Relaxed structures from a DFT study of an N vacancy in a stack of amorphous Ta2O5 between TiN(001) electrodes with 5.2 more O per nm²

They can include metastable forms and reference structures, such as a clean host or a free molecule. Learned potentials proposed many of the starting structures, and made any amorphous part.

A periodic cell (N64O112Ta40Ti65), relaxed in r2SCAN:
281
Lattice="10.79 0 0 0 10.79 0 -1.1909 1.031 29.9205" pbc="T T T"
Ti 10.456 7.916 0.034
Ti 7.979 9.627 -0.002
Ti 9.657 1.353 0.057
Ti 7.136 2.913 0.107
Ti 0.613 3.791 0.11
Ti 6.359 7.146 0.102
Ti 1.342 10.435 0.131
N 2.622 4.214 0.235
N 7.572 0.875 0.321
N 0.978 1.731 0.309
N 5.072 2.527 0.282
N 9.235 3.346 0.32
N 6.778 5.017 0.306
N 0.106 5.885 0.268
N 4.239 6.734 0.28
N 8.411 7.519 0.266
N 1.804 8.39 0.299
N 5.949 9.22 0.314
N 10.072 10.019 0.316
N 3.424 0.095 0.405
Ti 5.513 0.483 0.416
N 9.668 1.309 2.342
N 7.164 2.963 2.325
N 0.54 3.806 2.305
Ti 2.618 4.215 2.333
N 4.681 4.635 2.32
Ti 6.769 5.051 2.342
N 8.832 5.456 2.337
Ti 0.109 5.877 2.329
N 2.191 6.288 2.319
Ti 4.249 6.694 2.321
N 6.341 7.11 2.32
Ti 8.42 7.523 2.347
N 10.49 7.942 2.315
Ti 1.803 8.351 2.346
N 8.003 9.602 2.348
N 1.351 10.436 2.325
N 5.515 0.482 2.358
Ti 7.632 0.887 2.404
Ti 0.963 1.737 2.369
N 3.023 2.148 2.393
Ti 5.052 2.603 2.392
Ti 9.247 3.392 2.362
N 3.855 8.78 2.358
Ti 5.927 9.146 2.41
Ti 10.077 10.017 2.361
Ti 3.395 10.861 2.409
N 2.609 4.215 4.443
N 0.112 5.871 4.441
N 1.77 8.359 4.442
Ti 5.522 0.484 4.458
N 7.592 0.894 4.511
Ti 9.653 1.316 4.475
N 0.944 1.724 4.468
Ti 3.029 2.141 4.539
N 5.102 2.561 4.488
Ti 7.171 2.977 4.484
N 9.246 3.388 4.475
Ti 0.527 3.813 4.459
Ti 4.682 4.628 4.473
N 6.756 5.04 4.484
Ti 8.832 5.459 4.465
Ti 2.19 6.283 4.481
N 4.268 6.698 4.467
Ti 6.347 7.104 4.477
N 8.411 7.529 4.476
Ti 10.481 7.933 4.479
Ti 3.847 8.773 4.512
N 5.93 9.186 4.499
Ti 8.013 9.606 4.498
N 10.076 10.025 4.47
Ti 1.356 10.43 4.46
N 3.437 10.849 4.507
Ti 2.617 4.217 6.547
Ti 0.074 5.851 6.537
Ti 1.782 8.365 6.519
N 5.526 0.474 6.644
Ti 7.609 0.893 6.625
N 9.655 1.317 6.636
Ti 0.917 1.71 6.557
Ti 5.141 2.561 6.587
Ti 9.23 3.391 6.587
N 0.53 3.796 6.591
N 4.695 4.616 6.624
Ti 6.769 5.066 6.605
N 8.82 5.465 6.604
N 2.188 6.275 6.6
Ti 4.298 6.67 6.584
Ti 8.381 7.519 6.622
N 10.478 7.947 6.598
N 3.854 8.762 6.613
Ti 5.936 9.189 6.551
Ti 10.059 10.05 6.56
N 1.357 10.434 6.6
Ti 3.436 10.836 6.603
N 3.029 2.127 6.653
N 7.178 2.98 6.654
N 6.337 7.119 6.656
N 7.999 9.609 6.654
N 0.969 1.72 8.622
N 9.273 3.418 8.64
N 2.605 4.191 8.594
N 0.101 5.868 8.617
N 1.752 8.337 8.584
N 7.606 0.903 8.707
Ti 3 2.122 8.653
N 5.121 2.54 8.712
N 4.254 6.667 8.652
N 8.392 7.536 8.652
Ti -0.243 7.93 8.714
Ti 3.663 8.69 8.741
N 10.083 10.062 8.68
N 3.444 10.838 8.664
Ti 0.528 3.821 8.787
N 6.753 5.066 8.765
Ti 2.184 6.222 8.752
Ti 5.525 0.605 8.935
Ti 7.241 3.029 8.932
Ti 8.165 9.645 8.929
Ti 1.318 10.464 8.939
Ti 9.705 1.356 8.995
Ti 4.615 4.558 9.036
Ti 6.312 7.003 8.955
Ti 8.881 5.528 9.136
O 0.62 3.743 10.573
O 2.163 6.119 10.65
O -0.286 7.978 10.568
O 3.605 8.781 10.553
O 5.302 10.887 10.643
O 7.545 3.147 10.741
O 6.136 7.586 10.661
O 7.799 9.564 10.694
O 1.599 10.464 10.695
O 10.023 1.501 10.802
O 4.284 4.277 10.785
O 9.01 5.811 10.899
O 3.265 1.71 11.169
Ta 3.457 10.448 11.376
Ta 0.208 2.585 12.038
Ta 9.845 7.24 12.089
Ta 6.668 8.846 12.09
Ta 3.938 3.085 12.333
Ta 2.176 5.688 12.403
O 5.755 2.753 12.486
Ta 7.553 3.47 12.599
O 9.569 3.491 12.742
O 1.959 3.686 12.666
O 8.124 7.789 12.749
O 4.763 9.55 12.667
O 0.357 6.041 12.858
O 2.885 7.271 13.023
O -0.111 8.748 12.99
O 0.805 1.133 13.132
O 6.954 5.137 13.183
O 2.552 10.035 13.156
O 7.077 10.398 13.186
O 4.055 4.975 13.302
O 5.606 7.567 13.553
Ta 0.636 10.157 13.947
O 3.806 2.032 14.037
O 7.754 2.253 14.034
Ta 3.773 8.605 14.102
O 9.532 10.762 14.12
Ta 5.572 5.811 14.432
Ta 7.851 11.26 14.676
O 1.702 8.524 14.915
O 5.613 3.982 15.318
O 4.191 6.908 15.423
O 4.242 9.768 15.534
O 6.004 1.046 15.717
Ta 4.575 2.449 15.663
O 7.232 9.669 15.746
O 7.021 6.336 15.75
O 9.714 7.932 15.764
O 0.539 10.496 15.848
O 3.088 3.527 16.183
O 0.978 5.817 16.206
Ta 0.821 7.651 16.439
O 8.881 1.062 16.499
Ta 7.964 8.06 16.475
O 0.567 2.719 16.596
Ta 0.083 1.047 17.123
Ta 5.366 10.309 17.05
O 5.736 8.391 17.216
O 4.169 1.344 17.339
Ta 1.759 4.302 17.292
O 2.519 8.013 17.307
O 7.608 3.309 17.458
O 5.301 5.45 17.489
Ta 4.132 7.015 17.518
Ta 7.098 5.122 17.703
O 8.386 6.543 17.835
O 2.889 5.586 18.007
O 8.512 8.988 17.988
O 0.097 7.794 18.239
O 6.73 11.145 18.211
O 1.55 11.268 18.2
Ta 8.067 1.644 18.295
O 4.1 10.081 18.612
O 2.485 2.966 18.749
O 9.865 1.21 18.768
O 0.447 4.408 18.755
Ta 3.112 1.088 19.134
O 4.538 7.526 19.253
Ta 9.331 7.775 19.365
O 6.998 5.115 19.517
O 7.981 2.409 20.054
O 7.383 7.953 20.153
O 4.654 1.301 20.342
Ta 1.189 3.617 20.295
Ta 3.641 8.835 20.322
O 9.192 6.272 20.438
O 2.529 10.414 20.644
O 1.869 1.829 20.75
O 9.635 9.059 20.786
O 2.384 4.81 20.962
O 7.069 10.631 21.134
O -0.465 3.425 21.224
Ta 7.21 6.284 21.169
O 2.721 7.485 21.152
O 5.332 5.977 21.385
O 4.828 9.257 21.634
Ta 8.496 3.069 21.786
Ta 8.07 9.227 21.843
Ta 5.621 0.882 21.967
O 7.922 4.765 22.206
Ta 3.568 5.909 22.173
O 6.675 2.311 22.326
Ta 2.057 11.522 22.439
O 7.451 7.583 22.626
O 3.972 1.442 22.922
O 0.403 11.044 23.073
O 3.981 4.334 23.151
O 1.81 5.942 23.234
O 9.137 2.137 23.303
O 1.795 2.429 23.331
O 8.779 10.094 23.329
O 4.206 7.277 23.396
O 2.84 9.965 23.441
O 5.818 10.413 23.536
Ta 4.444 9.125 23.772
Ta 3.332 2.952 24.359
Ta 9.684 11.473 24.402
Ta 1.382 5.896 24.979
O 0.458 7.62 25.027
O 5.152 3.049 25.292
O 2.435 4.248 25.357
O -0.26 5.041 25.46
O 0.285 1.356 25.571
O 4.613 8.745 25.62
O 3.006 1.46 25.683
O 8.348 1.22 25.768
O 7.859 4.261 25.88
O 9.567 9.985 25.874
O 5.489 5.926 25.989
O 2.657 6.866 26.034
O 1.33 9.828 26.33
Ta 6.077 4.178 26.379
O 9.213 7.203 26.435
Ta -0.07 8.562 26.545
Ta 9.159 5.415 26.74
Ta 4.335 7.198 26.749
Ta 1.67 11.668 26.831
Ta 8.799 11.191 27.424
O 1.891 2.514 28.055
O 5.843 3.732 28.148
O 3.697 5.865 28.149
O 7.633 5.994 28.079
O 0.794 7.616 28.061
O 7.081 10.704 28.122
O -0.072 11.46 28.148
O 8.549 2.185 28.212
O -0.634 4.823 28.197
O 5.041 8.159 28.214
O 9.365 9.249 28.168
O 2.73 10.541 28.204
Ti 1.857 3.058 29.729
Ti 7.617 6.384 29.788
Ti 1.006 7.401 29.826
Ti 2.69 9.926 29.839
Ti 3.482 5.658 29.879

A periodic cell (N64O112Ta40Ti65), relaxed in r2SCAN:
281
Lattice="10.79 0 0 0 10.79 0 -1.1909 1.031 29.9205" pbc="T T T"
Ti 9.653 1.361 0.04
Ti 10.447 7.919 0.03
Ti 7.137 2.931 0.114
Ti 0.604 3.798 0.108
Ti 6.367 7.155 0.112
Ti 1.335 10.441 0.115
N 2.62 4.22 0.222
N 8.41 7.523 0.241
N 7.568 0.879 0.307
N 0.971 1.737 0.298
N 5.061 2.542 0.266
N 9.232 3.354 0.301
N 6.775 5.019 0.274
N 0.101 5.894 0.254
N 4.226 6.741 0.265
N 1.804 8.396 0.286
N 5.942 9.23 0.28
N 10.072 10.029 0.298
N 3.42 0.101 0.394
Ti 5.512 0.49 0.395
N 5.51 0.493 2.345
N 9.665 1.316 2.332
N 7.159 2.972 2.306
Ti 9.241 3.399 2.349
N 0.534 3.815 2.293
Ti 2.613 4.23 2.322
N 4.676 4.648 2.316
Ti 6.759 5.066 2.306
N 8.825 5.463 2.32
Ti 0.103 5.879 2.314
N 2.186 6.295 2.313
Ti 4.246 6.701 2.275
N 6.332 7.115 2.28
Ti 8.416 7.527 2.327
N 10.488 7.949 2.302
Ti 1.805 8.354 2.333
N 3.848 8.784 2.344
N 8 9.609 2.322
Ti 10.071 10.03 2.347
N 1.346 10.443 2.317
Ti 7.635 0.891 2.381
Ti 0.953 1.746 2.357
N 3.016 2.159 2.383
Ti 5.051 2.611 2.367
Ti 5.92 9.155 2.38
Ti 3.383 10.871 2.392
Ti 5.519 0.509 4.447
Ti 7.16 3.006 4.445
Ti 0.518 3.83 4.44
N 2.603 4.228 4.433
Ti 8.818 5.471 4.45
N 0.102 5.881 4.427
Ti 6.343 7.104 4.4
N 1.767 8.367 4.428
N 10.065 10.026 4.449
N 7.589 0.903 4.472
Ti 9.636 1.321 4.477
N 0.937 1.734 4.452
Ti 3.032 2.162 4.52
N 5.096 2.58 4.463
N 9.238 3.399 4.458
Ti 4.683 4.645 4.482
N 6.752 5.052 4.472
Ti 2.183 6.301 4.487
N 4.265 6.707 4.463
N 8.406 7.534 4.456
Ti 10.471 7.932 4.458
Ti 3.856 8.773 4.497
N 5.927 9.192 4.476
Ti 8.001 9.592 4.462
Ti 1.354 10.428 4.462
N 3.429 10.863 4.47
Ti 0.886 1.727 6.535
Ti 2.584 4.23 6.54
Ti 0.048 5.862 6.53
N 6.34 7.122 6.539
Ti 1.773 8.363 6.511
Ti 5.943 9.114 6.541
Ti 10.061 10.04 6.536
N 5.515 0.517 6.588
Ti 7.645 0.896 6.571
N 9.652 1.317 6.638
N 3.019 2.152 6.606
Ti 5.15 2.651 6.555
N 7.177 2.987 6.6
Ti 9.209 3.395 6.574
N 0.511 3.806 6.581
N 4.691 4.647 6.643
N 8.81 5.476 6.613
N 2.179 6.288 6.595
Ti 8.356 7.535 6.617
N 10.48 7.955 6.577
N 3.854 8.779 6.565
N 7.99 9.607 6.638
N 1.346 10.443 6.612
Ti 3.399 10.844 6.55
Ti 6.776 5.112 6.715
Ti 4.332 6.699 6.67
Ti 5.539 0.597 8.528
O 5.863 9.385 8.527
N 0.966 1.714 8.618
Ti 3.002 2.14 8.566
N 9.259 3.397 8.615
N 2.592 4.197 8.591
N 0.057 5.871 8.621
Ti 2.079 6.224 8.643
N 8.513 7.577 8.619
N 1.778 8.366 8.569
Ti 3.78 8.771 8.614
N 7.576 0.9 8.676
N 5.116 2.559 8.715
N 6.792 4.919 8.663
Ti -0.25 8.005 8.71
N 10.029 10.032 8.679
N 3.474 10.878 8.676
Ti 0.485 3.801 8.768
Ti 4.676 4.583 8.839
N 4.168 6.692 8.758
Ti 1.336 10.456 8.76
Ti 9.678 1.272 8.873
Ti 7.276 3.015 8.944
Ti 8.006 9.524 8.885
Ti 8.79 5.642 9.056
O 3.678 8.772 10.546
O 0.588 3.726 10.581
O -0.269 7.993 10.6
O 2.192 6.136 10.672
Ti 4.255 6.856 10.705
O 7.463 9.467 10.688
O 1.532 10.406 10.684
O 9.957 1.456 10.787
O 7.625 3.18 10.767
O 4.324 4.591 10.867
O 8.986 5.842 10.91
O 5.871 7.332 11.193
O 3.6 1.498 11.273
Ta 3.18 10.391 11.497
Ta 0.149 2.498 11.954
Ta 9.853 7.172 12.06
Ta 4.068 3.145 12.284
Ta 6.686 8.795 12.271
O 5.849 2.797 12.437
Ta 2.188 5.603 12.432
Ta 7.645 3.546 12.596
O 2.058 3.637 12.551
O 4.748 9.558 12.626
O 3.241 7.176 12.742
O 9.622 3.494 12.781
O 8.208 7.784 12.821
O 0.439 6.057 12.91
O -0.115 8.735 13.027
O 0.845 1.081 13.079
O 6.955 5.175 13.232
O 2.488 9.962 13.222
O 7.063 10.405 13.28
O 4.099 4.894 13.428
O 5.694 7.653 13.817
O 3.896 2.106 14.009
O 7.752 2.291 14.028
Ta 0.543 10.148 13.971
O 9.533 10.843 14.145
Ta 3.791 8.551 14.157
Ta 5.616 5.792 14.534
Ta 7.826 0.538 14.741
O 1.807 8.33 14.857
O 5.678 3.985 15.422
O 4.134 6.857 15.44
O 4.279 9.758 15.5
O 6.022 1.062 15.735
Ta 4.58 2.473 15.676
O 7.048 6.299 15.828
O 9.702 7.908 15.78
O 7.248 9.692 15.803
O 0.528 10.287 15.91
O 3.082 3.534 16.165
O 0.943 5.798 16.23
Ta 0.817 7.641 16.433
O 8.887 1.043 16.517
Ta 7.967 8.071 16.523
O 0.608 2.617 16.587
Ta 0.104 0.958 17.136
Ta 5.389 10.311 17.073
O 5.722 8.384 17.214
O 4.166 1.328 17.32
Ta 1.739 4.275 17.291
O 2.511 8.017 17.323
O 7.652 3.3 17.5
O 5.308 5.454 17.545
Ta 4.109 6.999 17.549
Ta 7.109 5.109 17.75
O 8.38 6.547 17.886
O 2.866 5.563 18.006
O 8.541 8.992 18.017
O 0.109 7.759 18.246
O 1.578 11.224 18.191
O 6.733 11.152 18.225
Ta 8.095 1.636 18.334
O 4.121 10.079 18.615
O 2.49 2.953 18.737
O 0.421 4.353 18.737
O 9.902 1.183 18.771
Ta 3.128 1.093 19.147
O 4.531 7.521 19.267
Ta 9.357 7.747 19.398
O 7.024 5.088 19.562
O 8.015 2.38 20.081
O 7.402 7.933 20.163
O 4.662 1.302 20.33
Ta 1.182 3.61 20.299
Ta 3.632 8.842 20.33
O 9.218 6.261 20.482
O 2.528 10.424 20.636
O 1.872 1.831 20.743
O 9.648 9.055 20.799
O 2.376 4.818 20.94
O 7.068 10.62 21.124
O -0.461 3.438 21.236
Ta 7.208 6.286 21.207
O 2.709 7.495 21.151
O 5.336 5.99 21.393
O 4.82 9.274 21.632
Ta 8.501 3.079 21.822
Ta 8.078 9.233 21.851
Ta 5.623 0.87 21.977
Ta 3.555 5.909 22.176
O 6.687 2.298 22.324
O 7.919 4.77 22.25
Ta 2.049 11.524 22.447
O 7.448 7.596 22.645
O 3.981 1.444 22.909
O 3.977 4.335 23.132
O 0.392 11.053 23.06
O 1.811 5.947 23.221
O 9.146 2.169 23.328
O 1.801 2.431 23.323
O 8.776 10.116 23.323
O 4.2 7.285 23.388
O 2.833 9.975 23.446
O 5.822 10.409 23.536
Ta 4.437 9.127 23.784
Ta 3.336 2.958 24.368
Ta 9.682 11.485 24.425
Ta 1.377 5.915 24.973
O 0.45 7.631 25.006
O 5.152 3.064 25.282
O 2.438 4.258 25.343
O -0.253 5.049 25.454
O 0.288 1.365 25.561
O 4.597 8.752 25.618
O 3.006 1.466 25.674
O 8.34 1.228 25.764
O 7.867 4.258 25.873
O 9.558 9.993 25.865
O 5.498 5.934 25.987
O 2.65 6.878 26.021
O 1.318 9.837 26.32
Ta 6.085 4.186 26.379
O 9.211 7.209 26.418
Ta -0.078 8.566 26.538
Ta 9.158 5.42 26.735
Ta 4.332 7.191 26.759
Ta 1.675 11.672 26.835
Ta 8.791 11.191 27.426
O 1.886 2.519 28.044
O 0.788 7.618 28.043
O 5.842 3.735 28.139
O 3.682 5.861 28.128
O 7.63 5.994 28.054
O 7.075 10.708 28.109
O -0.071 11.467 28.136
O 8.547 2.191 28.196
O -0.635 4.83 28.187
O 5.034 8.155 28.203
O 9.367 9.257 28.157
O 2.729 10.554 28.187
Ti 1.847 3.069 29.722
Ti 7.615 6.39 29.767
Ti 0.995 7.407 29.811
Ti 2.688 9.937 29.829
Ti 3.471 5.651 29.864
Ti 6.781 10.665 29.913

A periodic cell (N64O112Ta40Ti65), relaxed in r2SCAN:
281
Lattice="10.79 0 0 0 10.79 0 -1.1909 1.031 29.9205" pbc="T T T"
Ti 4.66 4.618 0.002
Ti 7.967 9.632 0.016
Ti 9.642 1.355 0.068
Ti 7.134 2.922 0.127
Ti 0.608 3.787 0.14
Ti 6.367 7.151 0.108
Ti 10.448 7.919 0.054
Ti 1.33 10.45 0.146
N 2.615 4.217 0.248
N 7.561 0.878 0.333
N 0.971 1.732 0.316
N 5.057 2.534 0.296
N 9.222 3.347 0.332
N 6.77 5.023 0.321
N 0.103 5.894 0.28
N 4.226 6.743 0.304
N 8.398 7.52 0.279
N 1.796 8.389 0.308
N 5.941 9.221 0.326
N 10.065 10.025 0.324
N 3.411 0.099 0.414
Ti 5.507 0.49 0.429
N 7.151 2.967 2.339
N 0.529 3.811 2.317
N 4.668 4.642 2.336
N 8.821 5.46 2.344
Ti 0.098 5.883 2.346
N 2.182 6.296 2.344
Ti 4.232 6.698 2.308
N 6.327 7.113 2.345
N 10.481 7.946 2.326
N 1.341 10.435 2.338
N 5.506 0.486 2.371
Ti 7.627 0.89 2.421
N 9.658 1.311 2.353
Ti 0.943 1.734 2.387
N 3.011 2.151 2.411
Ti 5.047 2.602 2.404
Ti 9.234 3.395 2.379
Ti 2.608 4.22 2.353
Ti 6.755 5.057 2.362
Ti 8.411 7.525 2.365
Ti 1.791 8.356 2.35
N 3.842 8.784 2.355
Ti 5.916 9.151 2.423
N 7.993 9.606 2.361
Ti 10.067 10.022 2.372
Ti 3.379 10.872 2.413
N 0.099 5.878 4.448
Ti 5.486 0.484 4.471
N 7.574 0.896 4.513
Ti 9.651 1.308 4.494
N 0.934 1.725 4.479
Ti 3.012 2.151 4.546
N 5.082 2.569 4.497
Ti 7.149 2.977 4.506
N 9.234 3.39 4.48
Ti 0.528 3.814 4.467
N 2.594 4.223 4.461
Ti 4.653 4.636 4.495
N 6.737 5.04 4.495
Ti 8.823 5.472 4.473
Ti 2.178 6.298 4.529
N 4.25 6.708 4.501
Ti 6.317 7.107 4.533
N 8.393 7.53 4.484
Ti 10.462 7.946 4.491
N 1.757 8.363 4.483
Ti 3.839 8.768 4.471
N 5.918 9.189 4.524
Ti 7.994 9.601 4.516
N 10.067 10.028 4.477
Ti 1.363 10.431 4.476
N 3.42 10.851 4.536
Ti 0.04 5.871 6.535
Ti 5.878 9.206 6.544
Ti 7.605 0.906 6.614
Ti 0.892 1.707 6.56
N 3.002 2.139 6.644
Ti 5.122 2.553 6.588
Ti 9.214 3.401 6.576
N 0.512 3.805 6.597
Ti 2.602 4.248 6.56
N 4.667 4.626 6.649
Ti 6.746 5.045 6.6
N 8.797 5.463 6.607
N 2.162 6.3 6.613
Ti 8.336 7.504 6.615
N 10.438 7.944 6.591
Ti 1.822 8.385 6.632
N 3.852 8.775 6.583
Ti 10.05 10.032 6.569
N 1.347 10.433 6.627
N 5.499 0.474 6.664
N 9.643 1.315 6.652
N 7.162 2.975 6.664
Ti 4.263 6.745 6.694
N 6.306 7.127 6.708
N 7.982 9.612 6.66
Ti 3.431 10.773 6.694
N 0.945 1.722 8.623
Ti 2.921 2.16 8.626
N 9.264 3.418 8.644
N 2.583 4.202 8.602
N 0.058 5.874 8.643
Ti 2.09 6.29 8.649
N 1.585 8.308 8.568
N 7.594 0.901 8.711
N 5.106 2.544 8.73
N 8.343 7.505 8.676
Ti -0.345 7.925 8.703
N 10.06 10.053 8.676
N 3.402 11.005 8.664
Ti 0.496 3.835 8.771
N 6.754 5.06 8.754
N 4.242 6.572 8.798
Ti 6.343 6.944 8.825
Ti 8.099 9.68 8.846
Ti 5.435 0.617 8.888
Ti 9.713 1.34 8.938
Ti 7.251 2.989 8.875
Ti 1.345 10.358 8.886
Ti 4.587 4.487 8.994
Ti 8.876 5.504 9.156
O 3.512 8.823 10.353
O 0.623 3.757 10.586
Ti 4.031 7.207 10.642
O -0.361 8 10.591
O 7.639 9.483 10.631
O 5.264 10.881 10.614
O 7.556 3.179 10.725
O 2.218 6.114 10.671
O 5.891 7.479 10.749
O 1.589 10.475 10.67
O 9.982 1.491 10.802
O 4.298 4.409 10.83
O 9.019 5.782 10.96
O 3.257 1.737 11.22
Ta 3.435 10.513 11.287
Ta 0.169 2.561 11.986
Ta 9.812 7.231 12.086
Ta 6.673 8.927 12.135
Ta 3.984 3.125 12.339
O 5.778 2.753 12.452
Ta 7.58 3.509 12.55
Ta 2.154 5.643 12.454
O 4.716 9.488 12.55
O 9.578 3.513 12.746
O 1.972 3.709 12.666
O 3.223 7.235 12.656
O 8.123 7.819 12.743
O 0.419 6.123 12.936
O -0.122 8.773 12.985
O 0.83 1.15 13.116
O 6.912 5.162 13.139
O 2.556 10.036 13.097
O 7.053 10.415 13.209
O 4.035 4.952 13.384
O 5.668 7.612 13.612
Ta 0.656 10.168 13.89
O 3.845 2.067 14.041
O 7.755 2.261 13.987
Ta 3.756 8.613 14.086
O 9.55 10.813 14.086
Ta 5.603 5.843 14.441
Ta 7.898 0.525 14.702
O 1.8 8.401 14.775
O 5.683 3.998 15.34
O 4.147 6.912 15.374
O 4.319 9.78 15.436
O 6.044 1.066 15.72
Ta 4.62 2.478 15.66
O 7.041 6.337 15.736
O 9.727 7.913 15.716
O 7.27 9.68 15.728
O 0.577 10.371 15.819
O 3.134 3.552 16.187
O 0.984 5.806 16.175
Ta 0.831 7.638 16.384
Ta 7.987 8.069 16.449
O 8.909 1.051 16.463
O 0.628 2.663 16.55
Ta 5.398 10.33 17.038
Ta 0.135 0.996 17.075
O 2.52 8.049 17.244
O 5.729 8.403 17.173
O 4.2 1.343 17.318
Ta 1.78 4.293 17.281
O 7.639 3.294 17.452
O 5.304 5.484 17.457
Ta 4.127 7.037 17.491
Ta 7.1 5.111 17.671
O 8.389 6.526 17.806
O 2.878 5.609 17.986
O 8.55 8.971 17.962
O 1.592 11.251 18.147
O 0.113 7.74 18.179
O 6.768 11.128 18.191
Ta 8.107 1.639 18.291
O 4.123 10.084 18.582
O 9.917 1.204 18.711
O 2.51 2.965 18.73
O 0.45 4.37 18.723
Ta 3.14 1.091 19.127
O 4.529 7.537 19.224
Ta 9.355 7.727 19.342
O 6.995 5.096 19.482
O 8.015 2.36 20.045
O 7.415 7.915 20.115
O 4.67 1.267 20.326
Ta 1.192 3.604 20.283
Ta 3.643 8.845 20.315
O 9.216 6.226 20.404
O 2.515 10.408 20.601
O 1.892 1.826 20.727
O 9.679 9.015 20.753
O 2.374 4.812 20.948
Ta 7.209 6.261 21.144
O 2.738 7.49 21.143
O 7.093 10.577 21.138
O -0.458 3.399 21.208
O 5.338 5.976 21.366
O 4.816 9.307 21.624
Ta 8.504 3.036 21.796
Ta 8.128 9.198 21.836
Ta 5.623 0.819 21.972
O 7.916 4.735 22.179
Ta 3.565 5.898 22.175
O 6.698 2.247 22.299
Ta 2.053 11.511 22.429
O 7.486 7.555 22.595
O 3.988 1.424 22.906
O 0.395 11.053 23.043
O 3.982 4.327 23.138
O 1.822 5.953 23.227
O 9.145 2.143 23.32
O 1.809 2.416 23.312
O 8.808 10.075 23.32
O 4.23 7.279 23.376
O 2.823 9.959 23.431
O 5.817 10.383 23.56
Ta 4.425 9.115 23.8
Ta 3.336 2.936 24.365
Ta 9.688 11.467 24.43
Ta 1.366 5.895 24.975
O 0.452 7.618 25.03
O 5.15 3.056 25.292
O 2.424 4.233 25.331
O -0.267 5.041 25.472
O 0.297 1.34 25.559
O 4.549 8.735 25.637
O 3.003 1.456 25.685
O 8.354 1.222 25.775
O 7.855 4.258 25.9
O 9.558 9.981 25.879
O 5.482 5.928 26.011
O 2.644 6.833 26.036
O 1.321 9.823 26.341
Ta 6.073 4.178 26.395
O 9.21 7.202 26.444
Ta -0.08 8.557 26.559
Ta 9.152 5.415 26.766
Ta 4.311 7.172 26.788
Ta 1.678 11.658 26.856
Ta 8.794 11.189 27.445
O 1.89 2.512 28.058
O 7.631 5.995 28.093
O 0.79 7.611 28.064
O 7.076 10.705 28.135
O -0.074 11.467 28.148
O 8.537 2.184 28.22
O 5.828 3.734 28.159
O -0.639 4.826 28.215
O 3.681 5.877 28.175
O 5.037 8.166 28.222
O 9.364 9.254 28.178
O 2.724 10.547 28.217
Ti 1.846 3.064 29.735
Ti 7.612 6.386 29.809
Ti 0.984 7.4 29.832
Ti 2.678 9.931 29.867
